Relaxed surfaces of O4BeLi6 (P63mc)

Miller indices refer to the conventional cell with roughly a = 6.3 Å, c = 4.9 Å. A slab's termination, or an adsorbate's site, needn't be the most stable one. Unless it was free, the lattice is the bulk crystal's, which may come from another functional.

A (10-10) slab (4 Be, 24 Li and 16 O atoms), relaxed in r2SCAN:
44
Lattice="4.8853 0 0 0 6.2828 0 0 0 24.1122" pbc="T T F"
Li 3.258 3.141 7.072
Li 0.398 1.402 7.517
Li 0.398 4.88 7.517
O 2.179 1.768 7.724
O 2.179 4.515 7.724
Li 2.791 0 7.924
O 4.818 3.141 8.269
Be 1.582 3.141 8.387
O 4.63 0 8.641
Li 3.539 1.918 9.113
Li 3.539 4.365 9.113
Li 1.206 1.194 9.588
Li 1.206 5.089 9.588
O 2.124 3.141 10.003
Be 4.085 0 10.226
O 2.468 0 10.338
Li 0.288 3.141 10.51
O 4.64 1.367 10.991
O 4.64 4.916 10.991
Li 2.741 1.796 11.291
Li 2.741 4.487 11.291
Li 1.083 0 11.682
Li 3.526 0 12.43
Li 0.298 1.796 12.821
Li 0.298 4.487 12.821
O 2.197 1.367 13.122
O 2.197 4.916 13.122
Li 2.73 3.141 13.602
O 0.026 0 13.774
Be 1.643 0 13.886
O 4.567 3.141 14.109
Li 3.649 1.194 14.524
Li 3.649 5.089 14.524
Li 1.096 1.918 14.999
Li 1.096 4.365 14.999
O 2.187 0 15.472
Be 4.024 3.141 15.725
O 2.375 3.141 15.843
Li 0.349 0 16.188
O 4.622 1.768 16.389
O 4.622 4.515 16.389
Li 2.84 1.402 16.595
Li 2.84 4.88 16.595
Li 0.815 3.141 17.04
